Relaxed structures from a DFT study of interstitial N at the metastable form of the coincidence interface of Al-terminated θ-CuAl2(001) with N-terminated WC-type TaN(0001)

They can include metastable forms and reference structures, such as a clean host or a free molecule. Learned potentials proposed many of the starting structures, and made any amorphous part.

A slab (Al70Cu35N60Ta45), relaxed in r2SCAN with the first 48 atoms held:
210
Lattice="6.0007 6.0007 0 -12.0015 6.0007 0 0 0 35.68" pbc="T T F"
Ta 0.406 1.334 13.439
Ta 2.379 3.336 13.401
Ta -6.038 5.78 13.444
Ta -8.828 6.54 13.379
Ta -4.007 7.711 13.428
Ta -4.772 10.523 13.443
Ta -2.414 2.139 13.466
Ta -5.202 2.934 13.484
Ta -0.398 4.147 13.478
Ta -3.206 4.921 13.535
Ta 4.409 5.306 13.467
Ta 1.585 6.112 13.48
Ta -1.187 6.921 13.515
Ta -6.847 8.548 13.485
Ta -2.041 9.744 13.464
N 0.813 2.938 14.83
N -1.954 3.702 14.824
N -4.922 4.561 14.791
N -7.68 5.395 14.809
N 0.007 5.747 14.82
N -10.389 6.131 14.807
N -2.795 6.582 14.825
N -5.625 7.399 14.766
N 2.019 7.687 14.844
N -8.499 8.133 14.788
N -3.623 9.255 14.849
N -1.195 0.928 14.883
N 2.797 4.888 14.87
N -6.329 10.164 14.871
N -0.79 8.56 15.039
Al -6.528 4.344 15.823
Al -5.279 8.895 15.844
Al -0.747 2.615 15.869
Al 3.145 6.457 15.865
Al -8.827 6.557 15.943
Al -2.45 8.074 15.897
Al -5.905 11.74 15.856
Al 2.391 3.307 15.981
Cu -4.434 6.116 15.994
Al 0.831 8.003 16.276
Cu -2.296 4.646 16.617
Al 0.194 5.395 16.667
Al -6.345 6.666 17.546
Al -4.558 4.31 17.619
Cu -1.106 0.701 17.705
Cu -2.805 2.608 17.842
Cu -3.472 9.281 17.811
Cu -8.476 8.254 17.87
N -1.286 1.008 6.515
N 0.716 3.008 6.51
N -2.081 3.806 6.535
N -4.876 4.602 6.535
N 2.718 5.011 6.513
N -7.678 5.402 6.508
N -0.08 5.806 6.534
N -10.485 6.207 6.499
N -2.877 6.602 6.536
N -5.68 7.405 6.513
N 1.92 7.806 6.534
N -8.483 8.209 6.498
N -0.877 8.601 6.533
N -3.679 9.405 6.512
N -6.485 10.209 6.506
Ta 0.368 1.355 7.565
Ta -2.43 2.154 7.592
Ta -5.227 2.951 7.6
Ta 2.369 3.357 7.561
Ta -0.429 4.154 7.59
Ta -3.226 4.951 7.605
Ta 4.369 5.357 7.573
Ta -6.029 5.753 7.578
Ta 1.571 6.155 7.591
Ta -8.831 6.555 7.553
Ta -1.226 6.951 7.603
Ta -4.029 7.754 7.579
Ta -6.83 8.556 7.566
Ta -2.028 9.753 7.578
Ta -4.831 10.555 7.564
N -1.213 0.933 9.141
N 0.786 2.936 9.135
N 2.791 4.938 9.14
N -7.603 5.324 9.136
N -10.412 6.129 9.124
N -5.606 7.33 9.14
N -8.407 8.135 9.124
N -3.603 9.326 9.14
N -6.409 10.132 9.134
N -2.01 3.733 9.162
N -4.803 4.528 9.164
N -0.008 5.734 9.162
N -2.801 6.525 9.166
N 1.991 7.733 9.161
N -0.803 8.526 9.162
Ta 0.388 1.331 10.541
Ta 2.391 3.334 10.535
Ta -8.81 6.53 10.525
Ta -6.809 8.534 10.547
Ta -4.809 10.529 10.542
Ta -2.409 2.132 10.571
Ta -5.208 2.931 10.581
Ta -0.411 4.133 10.568
Ta -3.208 4.929 10.589
Ta 4.394 5.333 10.554
Ta -6.007 5.731 10.555
Ta 1.593 6.134 10.569
Ta -1.205 6.93 10.585
Ta -4.005 7.725 10.554
Ta -2.004 9.727 10.557
N -1.21 0.93 11.993
N 0.785 2.931 11.978
N -2.016 3.737 12.025
N -4.814 4.538 12.026
N 2.799 4.939 11.992
N -7.616 5.333 11.98
N -0.01 5.74 12.019
N -10.423 6.135 11.968
N -2.799 6.519 12.026
N -5.626 7.349 11.982
N 1.987 7.739 12.019
N -8.414 8.142 11.964
N -0.809 8.538 12.023
N -3.607 9.33 11.986
N -6.409 10.135 11.997
Cu 1.27 1.331 17.71
Cu 2.121 6.446 18.094
Cu -0.429 3.439 18.168
Cu -6.983 3.915 18.219
Cu -3.809 6.717 18.238
Cu -6.102 9.145 18.2
Al -8.846 5.577 18.495
Al 3.836 4.664 18.881
Al -2.373 4.766 19.24
Al -1.716 7.688 19.224
Al -5.555 11.508 19.358
Al 1.685 3 19.587
Al 0.255 5.699 19.552
Al -4.422 2.564 19.739
Al -1.557 1.542 19.798
Al -5.596 5.462 19.816
Al -7.333 7.469 19.9
Al -4.393 8.614 19.918
Cu -9.608 6.673 20.542
Cu -0.561 3.616 20.646
Cu 2.395 6.384 20.626
Cu -6.551 3.375 20.683
Cu -3.518 6.438 20.724
Cu -6.52 9.588 20.697
Al 0.401 1.541 21.781
Al -7.629 5.457 21.814
Al 4.418 5.529 21.772
Al -1.499 5.579 21.931
Al -2.548 8.485 21.933
Al -4.443 10.485 21.878
Al -2.671 2.574 21.953
Al -4.52 4.402 22.018
Al 1.432 4.508 21.997
Al -5.638 7.386 22.01
Al 0.413 7.416 21.991
Al -8.677 8.615 21.997
Cu -6.573 3.462 23.137
Cu -0.582 3.536 23.08
Cu -9.604 6.476 23.145
Cu -3.535 6.486 23.149
Cu 2.439 6.477 23.171
Cu -6.569 9.527 23.173
Al -5.849 11.784 23.809
Al -1.663 1.676 24.19
Al -8.612 4.382 24.206
Al -2.62 4.449 24.244
Al -7.538 7.407 24.155
Al -4.521 8.507 24.208
Al 1.427 2.517 24.289
Al 3.357 4.42 24.296
Al -5.599 5.51 24.305
Al -4.584 2.498 24.39
Al 0.434 5.44 24.381
Al -1.535 7.426 24.402
Cu -6.635 3.47 25.61
Cu -3.661 6.595 25.624
Cu -0.481 3.36 25.659
Al -6.279 9.951 25.695
Al -10.062 6.089 25.781
Al 2.631 6.536 25.923
Cu -0.602 0.547 26.054
Cu -2.785 2.943 26.268
Cu 1.664 4.232 26.349
Cu 0.249 7.1 26.293
Cu -5.949 7.515 26.283
Al -7.511 5.598 26.4
Al -8.557 8.398 26.386
Al -1.666 5.394 26.576
Al -4.645 4.601 26.727
Al -3.894 9.322 26.798
Cu -1.993 7.866 27.037
Cu 3.939 4.804 27.115
Cu 1.027 1.88 27.373
Al -5.541 11.417 28.14
Al -1.639 1.433 28.204
Al -4.309 2.303 28.228
Al -6.672 3.543 28.202
Al -0.074 3.909 28.26
Al -3.695 6.645 28.262
Al -9.069 6.495 28.447
Al -6.613 8.92 28.372
Al 1.943 5.756 28.535
Al -6.304 6.228 28.675
Al 2.634 3.227 28.831
Al -0.635 6.686 28.789
Al -2.625 4.16 28.872
Al 4.342 5.063 29.801

A slab (Al70Cu35N61Ta45), relaxed in r2SCAN with the first 48 atoms held:
211
Lattice="6.0007 6.0007 0 -12.0015 6.0007 0 0 0 35.68" pbc="T T F"
Ta 0.406 1.334 13.439
Ta 2.379 3.336 13.401
Ta -6.038 5.78 13.444
Ta -8.828 6.54 13.379
Ta -4.007 7.711 13.428
Ta -4.772 10.523 13.443
Ta -2.414 2.139 13.466
Ta -5.202 2.934 13.484
Ta -0.398 4.147 13.478
Ta -3.206 4.921 13.535
Ta 4.409 5.306 13.467
Ta 1.585 6.112 13.48
Ta -1.187 6.921 13.515
Ta -6.847 8.548 13.485
Ta -2.041 9.744 13.464
N 0.813 2.938 14.83
N -1.954 3.702 14.824
N -4.922 4.561 14.791
N -7.68 5.395 14.809
N 0.007 5.747 14.82
N -10.389 6.131 14.807
N -2.795 6.582 14.825
N -5.625 7.399 14.766
N 2.019 7.687 14.844
N -8.499 8.133 14.788
N -3.623 9.255 14.849
N -1.195 0.928 14.883
N 2.797 4.888 14.87
N -6.329 10.164 14.871
N -0.79 8.56 15.039
Al -6.528 4.344 15.823
Al -5.279 8.895 15.844
Al -0.747 2.615 15.869
Al 3.145 6.457 15.865
Al -8.827 6.557 15.943
Al -2.45 8.074 15.897
Al -5.905 11.74 15.856
Al 2.391 3.307 15.981
Cu -4.434 6.116 15.994
Al 0.831 8.003 16.276
Cu -2.296 4.646 16.617
Al 0.194 5.395 16.667
Al -6.345 6.666 17.546
Al -4.558 4.31 17.619
Cu -1.106 0.701 17.705
Cu -2.805 2.608 17.842
Cu -3.472 9.281 17.811
Cu -8.476 8.254 17.87
N -1.285 1.008 6.515
N 0.716 3.008 6.51
N -2.081 3.806 6.535
N -4.876 4.602 6.535
N 2.718 5.01 6.513
N -7.678 5.402 6.508
N -0.08 5.806 6.534
N -10.485 6.207 6.499
N -2.877 6.602 6.536
N -5.68 7.405 6.513
N 1.92 7.806 6.534
N -8.482 8.209 6.498
N -0.876 8.601 6.533
N -3.679 9.405 6.512
N -6.485 10.209 6.506
Ta 0.368 1.355 7.565
Ta -2.43 2.154 7.592
Ta -5.227 2.951 7.6
Ta 2.369 3.357 7.561
Ta -0.429 4.154 7.59
Ta -3.226 4.951 7.605
Ta 4.369 5.357 7.573
Ta -6.029 5.753 7.578
Ta 1.571 6.155 7.591
Ta -8.831 6.555 7.553
Ta -1.227 6.951 7.603
Ta -4.029 7.754 7.579
Ta -6.83 8.556 7.566
Ta -2.028 9.753 7.578
Ta -4.831 10.555 7.564
N -1.212 0.933 9.141
N 0.786 2.935 9.135
N 2.791 4.938 9.14
N -7.603 5.324 9.136
N -10.412 6.129 9.124
N -5.606 7.33 9.14
N -8.407 8.135 9.125
N -3.603 9.326 9.14
N -6.409 10.132 9.134
N -2.01 3.733 9.162
N -4.803 4.528 9.163
N -0.008 5.734 9.162
N -2.801 6.525 9.165
N 1.991 7.733 9.161
N -0.803 8.526 9.162
Ta 0.388 1.331 10.542
Ta 2.391 3.334 10.535
Ta -8.81 6.53 10.525
Ta -6.809 8.534 10.547
Ta -4.809 10.529 10.542
Ta -2.409 2.132 10.571
Ta -5.208 2.931 10.581
Ta -0.411 4.133 10.568
Ta -3.208 4.929 10.588
Ta 4.394 5.333 10.554
Ta -6.007 5.731 10.555
Ta 1.593 6.134 10.57
Ta -1.205 6.93 10.585
Ta -4.006 7.725 10.554
Ta -2.004 9.727 10.557
N -1.21 0.93 11.993
N 0.785 2.931 11.978
N -2.016 3.737 12.025
N -4.814 4.538 12.026
N 2.799 4.939 11.992
N -7.615 5.332 11.98
N -0.01 5.74 12.019
N -10.423 6.134 11.968
N -2.799 6.519 12.026
N -5.626 7.349 11.982
N 1.987 7.739 12.019
N -8.414 8.142 11.964
N -0.809 8.538 12.023
N -3.607 9.33 11.986
N -6.409 10.135 11.997
Cu 1.281 1.315 17.722
Cu 2.125 6.449 18.11
Cu -0.424 3.421 18.181
Cu -6.982 3.91 18.221
Cu -3.795 6.712 18.231
Cu -6.106 9.154 18.186
Al -8.839 5.573 18.511
Al 3.821 4.657 18.879
Al -2.353 4.769 19.225
Al -1.695 7.674 19.207
Al -5.561 11.506 19.351
Al 0.271 5.657 19.548
Al 1.683 2.99 19.609
Al -1.586 1.532 19.815
Al -4.384 2.591 19.772
Al -5.594 5.457 19.805
Al -7.343 7.479 19.89
Al -4.415 8.585 19.9
Cu -9.623 6.671 20.557
Cu -6.542 3.367 20.685
Cu -0.576 3.589 20.677
Cu -3.515 6.417 20.71
Cu 2.372 6.385 20.659
Cu -6.533 9.597 20.672
Al -7.646 5.46 21.744
Al 0.383 1.525 21.822
Al 4.4 5.522 21.797
Al -4.463 10.503 21.841
Al -1.516 5.542 21.936
Al -2.57 8.503 21.899
Al -2.668 2.522 22.047
Al -4.52 4.388 22.019
Al 1.422 4.486 22.011
Al -5.671 7.355 21.98
Al 0.383 7.413 22.004
Al -8.683 8.617 21.995
Cu -6.609 3.503 23.134
Cu -0.61 3.489 23.137
Cu -3.556 6.475 23.105
Cu -6.582 9.52 23.135
Cu -9.621 6.512 23.166
Cu 2.415 6.492 23.232
Al -5.856 11.742 23.836
Al -8.622 4.456 24.109
Al -4.514 8.495 24.105
Al -7.557 7.446 24.186
Al -4.657 2.583 24.308
Al 3.339 4.408 24.284
Al -2.614 4.488 24.284
Al 0.357 5.456 24.263
Al -5.657 5.554 24.312
Al -1.549 7.458 24.339
Al -1.648 1.639 24.418
Al 1.346 2.504 24.392
Cu -3.624 6.526 25.515
Cu -6.778 3.57 25.616
Al -6.275 9.79 25.677
Cu -0.623 3.568 25.769
Al -9.953 6.116 25.772
Al 2.354 6.542 25.879
Cu -0.408 0.219 26.14
Cu -3.086 2.948 26.159
Cu -5.893 7.431 26.226
Cu 1.814 4.161 26.345
Al -3.477 9.36 26.404
Al -8.488 8.306 26.536
Al -7.486 5.642 26.684
Cu 0.002 5.877 26.67
Cu -1.781 7.619 26.844
Al -4.848 4.701 26.871
Cu 0.708 8.174 27.092
Cu 1.014 1.953 27.201
Al -2.26 5.07 27.165
Al 3.984 4.95 27.53
Al -1.487 1.781 27.69
Al -3.964 7.196 27.915
Al -5.195 10.954 28.023
Al -1.092 9.447 28.315
Al 0.019 3.986 28.4
Al -6.579 8.691 28.5
N -7.598 5.26 28.628
Al 1.756 6.183 28.596
Al -9.136 6.406 28.677
Al -3.629 2.909 28.752
Al 2.555 3.17 28.947
Al -1.068 6.641 29.082
Al -6.055 6.208 29.211
Al -3.538 5.316 29.697

A slab (Al70Cu35N60Ta45), relaxed in r2SCAN with the first 48 atoms held:
210
Lattice="6.0007 6.0007 0 -12.0015 6.0007 0 0 0 35.68" pbc="T T F"
Ta 0.406 1.334 13.439
Ta 2.379 3.336 13.401
Ta -6.038 5.78 13.444
Ta -8.828 6.54 13.379
Ta -4.007 7.711 13.428
Ta -4.772 10.523 13.443
Ta -2.414 2.139 13.466
Ta -5.202 2.934 13.484
Ta -0.398 4.147 13.478
Ta -3.206 4.921 13.535
Ta 4.409 5.306 13.467
Ta 1.585 6.112 13.48
Ta -1.187 6.921 13.515
Ta -6.847 8.548 13.485
Ta -2.041 9.744 13.464
N 0.813 2.938 14.83
N -1.954 3.702 14.824
N -4.922 4.561 14.791
N -7.68 5.395 14.809
N 0.007 5.747 14.82
N -10.389 6.131 14.807
N -2.795 6.582 14.825
N -5.625 7.399 14.766
N 2.019 7.687 14.844
N -8.499 8.133 14.788
N -3.623 9.255 14.849
N -1.195 0.928 14.883
N 2.797 4.888 14.87
N -6.329 10.164 14.871
N -0.79 8.56 15.039
Al -6.528 4.344 15.823
Al -5.279 8.895 15.844
Al -0.747 2.615 15.869
Al 3.145 6.457 15.865
Al -8.827 6.557 15.943
Al -2.45 8.074 15.897
Al -5.905 11.74 15.856
Al 2.391 3.307 15.981
Cu -4.434 6.116 15.994
Al 0.831 8.003 16.276
Cu -2.296 4.646 16.617
Al 0.194 5.395 16.667
Al -6.345 6.666 17.546
Al -4.558 4.31 17.619
Cu -1.106 0.701 17.705
Cu -2.805 2.608 17.842
Cu -3.472 9.281 17.811
Cu -8.476 8.254 17.87
N -1.285 1.008 6.514
N 0.716 3.008 6.51
N -2.082 3.806 6.535
N -4.877 4.602 6.535
N 2.718 5.01 6.513
N -7.678 5.402 6.508
N -0.08 5.806 6.534
N -10.485 6.207 6.498
N -2.878 6.602 6.536
N -5.68 7.405 6.512
N 1.92 7.806 6.534
N -8.483 8.209 6.497
N -0.877 8.601 6.533
N -3.679 9.405 6.511
N -6.485 10.209 6.505
Ta 0.368 1.355 7.564
Ta -2.43 2.154 7.592
Ta -5.227 2.951 7.6
Ta 2.369 3.357 7.561
Ta -0.429 4.154 7.589
Ta -3.226 4.951 7.605
Ta 4.369 5.357 7.572
Ta -6.029 5.753 7.578
Ta 1.571 6.155 7.591
Ta -8.832 6.555 7.553
Ta -1.227 6.951 7.603
Ta -4.029 7.754 7.578
Ta -6.831 8.556 7.565
Ta -2.028 9.753 7.578
Ta -4.832 10.555 7.563
N -1.212 0.933 9.141
N 0.786 2.936 9.135
N 2.791 4.938 9.139
N -7.603 5.324 9.136
N -10.412 6.129 9.124
N -5.606 7.33 9.14
N -8.407 8.135 9.124
N -3.603 9.326 9.14
N -6.409 10.132 9.133
N -2.01 3.733 9.162
N -4.803 4.528 9.163
N -0.008 5.734 9.161
N -2.801 6.525 9.165
N 1.991 7.733 9.161
N -0.803 8.526 9.162
Ta 0.388 1.331 10.541
Ta 2.391 3.334 10.535
Ta -8.81 6.53 10.524
Ta -6.809 8.534 10.546
Ta -4.809 10.529 10.542
Ta -2.409 2.132 10.571
Ta -5.208 2.931 10.581
Ta -0.411 4.133 10.568
Ta -3.208 4.929 10.588
Ta 4.394 5.333 10.554
Ta -6.007 5.731 10.555
Ta 1.593 6.134 10.569
Ta -1.205 6.93 10.585
Ta -4.005 7.725 10.554
Ta -2.004 9.727 10.557
N -1.21 0.93 11.993
N 0.785 2.931 11.978
N -2.016 3.737 12.025
N -4.814 4.538 12.026
N 2.799 4.939 11.992
N -7.615 5.332 11.98
N -0.01 5.74 12.019
N -10.423 6.134 11.968
N -2.799 6.519 12.026
N -5.626 7.349 11.982
N 1.987 7.739 12.019
N -8.414 8.142 11.964
N -0.809 8.538 12.023
N -3.607 9.33 11.986
N -6.409 10.135 11.997
Cu 1.279 1.317 17.717
Cu 2.129 6.449 18.106
Cu -0.431 3.428 18.174
Cu -6.978 3.899 18.223
Cu -3.806 6.716 18.238
Cu -6.103 9.147 18.191
Al -8.832 5.568 18.506
Al 3.825 4.656 18.885
Al -2.366 4.773 19.231
Al -1.707 7.675 19.219
Al -5.555 11.497 19.345
Al 0.264 5.668 19.538
Al 1.681 2.997 19.595
Al -1.586 1.532 19.81
Al -4.401 2.585 19.762
Al -5.598 5.456 19.811
Al -7.334 7.477 19.893
Al -4.405 8.598 19.908
Cu -9.618 6.674 20.544
Cu 2.374 6.384 20.646
Cu -6.553 3.368 20.692
Cu -0.581 3.597 20.658
Cu -3.526 6.424 20.727
Cu -6.529 9.592 20.688
Al 0.378 1.528 21.798
Al -7.644 5.459 21.753
Al 4.404 5.522 21.796
Al -4.464 10.498 21.849
Al -1.527 5.546 21.932
Al -2.577 8.497 21.926
Al -2.676 2.537 22.022
Al -4.53 4.393 22.022
Al 1.428 4.482 21.986
Al -5.66 7.371 21.999
Al 0.378 7.41 21.989
Al -8.672 8.625 21.985
Cu -6.621 3.484 23.139
Cu -0.617 3.492 23.107
Cu -9.631 6.525 23.127
Cu -3.555 6.482 23.137
Cu 2.419 6.494 23.2
Cu -6.57 9.513 23.166
Al -5.849 11.75 23.835
Al -8.628 4.475 24.121
Al 0.37 5.443 24.222
Al -7.578 7.43 24.186
Al -4.493 8.51 24.153
Al 1.35 2.542 24.342
Al -4.653 2.585 24.284
Al 3.358 4.423 24.277
Al -2.608 4.5 24.278
Al -5.662 5.54 24.318
Al -1.642 1.642 24.379
Al -1.535 7.413 24.417
Cu -6.799 3.541 25.612
Cu -3.662 6.54 25.563
Cu -0.617 3.545 25.746
Al -9.95 6.206 25.733
Al -6.217 9.834 25.715
Al 2.358 6.561 25.826
Cu -0.36 0.286 26.145
Cu -3.067 2.962 26.118
Cu -5.932 7.444 26.213
Cu 1.79 4.218 26.314
Al -8.511 8.42 26.474
Al -3.398 9.437 26.497
Al -7.544 5.633 26.608
Cu -0.054 5.895 26.573
Al -4.91 4.715 26.874
Cu -1.81 7.628 26.943
Cu 0.745 8.144 26.948
Al -2.298 5.074 27.142
Cu 1.042 1.992 27.263
Al 4.017 5.026 27.459
Al -1.501 1.814 27.677
Al -4.066 7.219 27.979
Al -5.064 11.022 28.058
Al -0.034 4.024 28.346
Al -6.599 8.704 28.426
Al -0.827 9.398 28.402
Al 1.718 6.164 28.524
Al -9.008 6.7 28.611
Al -3.689 2.87 28.712
Al 2.546 3.374 28.89
Al -6.278 5.992 29.042
Al -1.059 6.533 29.091
Al -3.519 5.272 29.661

A slab (Al70Cu35N61Ta45), relaxed in r2SCAN with the first 48 atoms held:
211
Lattice="6.0007 6.0007 0 -12.0015 6.0007 0 0 0 35.68" pbc="T T F"
Ta 0.406 1.334 13.439
Ta 2.379 3.336 13.401
Ta -6.038 5.78 13.444
Ta -8.828 6.54 13.379
Ta -4.007 7.711 13.428
Ta -4.772 10.523 13.443
Ta -2.414 2.139 13.466
Ta -5.202 2.934 13.484
Ta -0.398 4.147 13.478
Ta -3.206 4.921 13.535
Ta 4.409 5.306 13.467
Ta 1.585 6.112 13.48
Ta -1.187 6.921 13.515
Ta -6.847 8.548 13.485
Ta -2.041 9.744 13.464
N 0.813 2.938 14.83
N -1.954 3.702 14.824
N -4.922 4.561 14.791
N -7.68 5.395 14.809
N 0.007 5.747 14.82
N -10.389 6.131 14.807
N -2.795 6.582 14.825
N -5.625 7.399 14.766
N 2.019 7.687 14.844
N -8.499 8.133 14.788
N -3.623 9.255 14.849
N -1.195 0.928 14.883
N 2.797 4.888 14.87
N -6.329 10.164 14.871
N -0.79 8.56 15.039
Al -6.528 4.344 15.823
Al -5.279 8.895 15.844
Al -0.747 2.615 15.869
Al 3.145 6.457 15.865
Al -8.827 6.557 15.943
Al -2.45 8.074 15.897
Al -5.905 11.74 15.856
Al 2.391 3.307 15.981
Cu -4.434 6.116 15.994
Al 0.831 8.003 16.276
Cu -2.296 4.646 16.617
Al 0.194 5.395 16.667
Al -6.345 6.666 17.546
Al -4.558 4.31 17.619
Cu -1.106 0.701 17.705
Cu -2.805 2.608 17.842
Cu -3.472 9.281 17.811
Cu -8.476 8.254 17.87
N 1.878 7.874 3.373
N 1.864 7.877 4.465
N -1.311 1.041 6.517
N 0.735 2.991 6.498
N -2.057 3.735 6.516
N -4.868 4.535 6.54
N 2.685 5.036 6.515
N -7.669 5.394 6.516
N -0.008 5.783 6.516
N -10.481 6.205 6.498
N -2.848 6.574 6.517
N -5.667 7.383 6.521
N -8.479 8.205 6.498
N -0.808 8.594 6.538
N -3.657 9.393 6.52
N -6.486 10.212 6.502
Ta 2.367 3.374 7.549
Ta 4.348 5.378 7.541
Ta 0.35 1.357 7.552
Ta -0.434 4.159 7.55
Ta -3.224 4.918 7.561
Ta -6.015 5.732 7.576
Ta -8.831 6.554 7.551
Ta -1.193 6.949 7.559
Ta -4.012 7.737 7.582
Ta -6.823 8.556 7.565
Ta -2.007 9.739 7.577
Ta -4.831 10.547 7.564
Ta -2.449 2.155 7.667
Ta -5.229 2.954 7.691
Ta 1.57 6.173 7.667
N -1.216 0.943 9.14
N 0.788 2.934 9.128
N 2.781 4.942 9.138
N -7.605 5.327 9.136
N -10.414 6.125 9.117
N -2.802 6.526 9.148
N -5.601 7.329 9.136
N -8.403 8.136 9.117
N -3.602 9.321 9.136
N -6.407 10.13 9.129
N -2.012 3.732 9.162
N -4.817 4.529 9.173
N -0.006 5.736 9.161
N 1.983 7.741 9.187
N -0.804 8.54 9.171
Ta 0.389 1.331 10.537
Ta 2.391 3.332 10.53
Ta -8.809 6.529 10.522
Ta -6.808 8.534 10.544
Ta -4.809 10.527 10.54
Ta -2.411 2.133 10.583
Ta -5.208 2.932 10.597
Ta -0.41 4.133 10.559
Ta -3.208 4.931 10.583
Ta 4.394 5.333 10.551
Ta -6.008 5.734 10.555
Ta 1.592 6.136 10.582
Ta -1.207 6.931 10.58
Ta -4.003 7.723 10.552
Ta -2.006 9.728 10.558
N -1.209 0.928 11.992
N 0.785 2.931 11.974
N -2.015 3.74 12.024
N -4.812 4.54 12.028
N 2.801 4.937 11.991
N -7.616 5.333 11.98
N -0.013 5.74 12.018
N -10.423 6.134 11.967
N -2.798 6.518 12.023
N -5.625 7.349 11.982
N 1.987 7.739 12.027
N -8.414 8.142 11.963
N -0.812 8.537 12.025
N -3.608 9.329 11.987
N -6.409 10.135 11.995
Cu 1.271 1.341 17.721
Cu 2.111 6.447 18.09
Cu -0.432 3.442 18.181
Cu -6.977 3.912 18.22
Cu -3.821 6.728 18.235
Cu -6.105 9.142 18.188
Al -8.837 5.575 18.511
Al 3.82 4.665 18.9
Al -2.374 4.768 19.241
Al -1.721 7.692 19.209
Al -5.537 11.481 19.315
Al 1.674 2.99 19.613
Al 0.251 5.697 19.554
Al -4.452 2.562 19.73
Al -1.52 1.545 19.813
Al -5.616 5.472 19.813
Al -7.354 7.47 19.893
Al -4.383 8.655 19.916
Cu 2.406 6.388 20.608
Cu -9.63 6.655 20.572
Cu -6.584 3.388 20.684
Cu -0.572 3.615 20.678
Cu -3.519 6.444 20.701
Cu -6.532 9.6 20.666
Al 4.495 5.577 21.809
Al 0.402 1.525 21.907
Al -7.651 5.466 21.87
Al -1.528 5.564 21.95
Al -2.609 8.514 21.95
Al -8.69 8.625 21.941
Al -4.5 10.519 21.921
Al -2.677 2.567 21.966
Al -4.54 4.384 22.007
Al 1.395 4.518 21.985
Al -5.643 7.389 21.954
Al 0.372 7.428 21.974
Cu -6.659 3.468 23.124
Cu -0.593 3.527 23.115
Cu -9.601 6.508 23.131
Cu -3.566 6.472 23.109
Cu 2.389 6.5 23.14
Cu -6.57 9.544 23.133
Al 3.323 4.411 23.989
Al -7.506 7.415 24.068
Al -4.598 8.505 24.149
Al -5.717 11.675 24.124
Al -1.626 1.569 24.167
Al -5.662 5.49 24.208
Al -2.68 4.413 24.268
Al 1.448 2.437 24.425
Al -4.627 2.48 24.359
Al -8.753 4.477 24.384
Al 0.376 5.457 24.391
Al -1.573 7.401 24.366
Cu -6.698 3.387 25.568
Cu -0.588 3.413 25.59
Cu -3.661 6.598 25.565
Al 2.629 6.349 25.864
Al -6.656 9.768 25.888
Cu -6.008 7.179 26.14
Cu -0.77 0.841 26.32
Cu 2.873 3.927 26.28
Cu 0.239 7.167 26.274
Cu -2.879 2.798 26.373
Al -4.737 4.565 26.515
Al -10.463 5.746 26.54
Al -1.752 5.365 26.605
Al -8.44 7.649 26.557
Al -4.084 9.014 26.673
Al -7.67 5.157 26.826
Cu 1.167 2.307 26.984
Cu 0.803 4.911 27.16
Cu -2.01 7.795 27.229
Al -0.875 3.266 28.182
Al 4.035 5.366 28.164
Al -3.937 6.606 28.168
Al -0.057 8.888 28.249
Al 1.976 7.12 28.415
Al -6.495 8.028 28.513
Al 0.222 0.87 28.791
Al 2.802 3.078 28.755
Al -3.487 3.874 28.757
Al -0.582 6.221 28.82
Al -5.121 10.326 28.892
Al -8.961 6.352 28.979
Al -2.535 9.633 28.977
Al -6.188 5.373 29.142
